Relaxed crystal structures

BaSrMo2O6 (Fm-3m), relaxed in r2SCAN:
{"group": "Fm-3m", "cell": {"a": 8.044}, "sites": [["Ba", "4a", 0, 0, 0], ["Sr", "4b", 0.5, 0.5, 0.5], ["Mo", "8c", 0.25, 0.25, 0.25], ["O", "24d", 0, 0.25, 0.25]]}

Cu3Mo2O9 (P-1), relaxed in r2SCAN:
{"group": "P-1", "cell": {"a": 7.274, "b": 7.779, "c": 8.066, "alpha": 66.25, "beta": 89.92, "gamma": 66.55}, "sites": [["Cu", "2i", 0.0692, 0.1536, 0.4751], ["Cu", "2i", 0.1311, 0.7847, 0.9085], ["Cu", "2i", 0.2895, 0.905, 0.2689], ["Mo", "2i", 0.2042, 0.285, 0.8125], ["Mo", "2i", 0.4381, 0.3292, 0.2921], ["O", "2i", 0.0288, 0.0185, 0.3346], ["O", "2i", 0.1224, 0.5398, 0.7856], ["O", "2i", 0.0925, 0.2896, 0.6177], ["O", "2i", 0.1371, 0.127, 0.0226], ["O", "2i", 0.2565, 0.5941, 0.1626], ["O", "2i", 0.3073, 0.1704, 0.3592], ["O", "2i", 0.3885, 0.7598, 0.8407], ["O", "2i", 0.4232, 0.6969, 0.5133], ["O", "2i", 0.4686, 0.1777, 0.8273]]}

Cu3Mo2O9 (Pnma), relaxed in r2SCAN:
{"group": "Pnma", "cell": {"a": 7.776, "b": 6.836, "c": 14.596}, "sites": [["Cu", "4a", 0, 0, 0], ["Cu", "4c", 0.156, 0.75, 0.1344], ["Cu", "4c", 0.1978, 0.25, 0.4327], ["Mo", "4c", 0.2507, 0.25, 0.1583], ["Mo", "4c", 0.138, 0.75, 0.3813], ["O", "4c", 0.0932, 0.75, 0.0066], ["O", "4c", 0.1761, 0.75, 0.2625], ["O", "4c", 0.4565, 0.25, 0.107], ["O", "8d", 0.1279, 0.0373, 0.1231], ["O", "8d", 0.2313, 0.9642, 0.4309], ["O", "4c", 0.2768, 0.25, 0.2749], ["O", "4c", 0.9185, 0.75, 0.4025]]}

Ba2YMoO6 (Fm-3m), relaxed in r2SCAN:
{"group": "Fm-3m", "cell": {"a": 8.398}, "sites": [["Ba", "8c", 0.25, 0.25, 0.25], ["Y", "4a", 0, 0, 0], ["Mo", "4b", 0.5, 0.5, 0.5], ["O", "24e", 0.2656, 0, 0]]}

Gd2Mo2O7 (Fd-3m), relaxed in r2SCAN:
{"group": "Fd-3m", "origin": 2, "cell": {"a": 10.349}, "sites": [["Gd", "16c", 0, 0, 0], ["Mo", "16d", 0.5, 0.5, 0.5], ["O", "8a", 0.125, 0.125, 0.125], ["O", "48f", 0.4155, 0.125, 0.125]]}
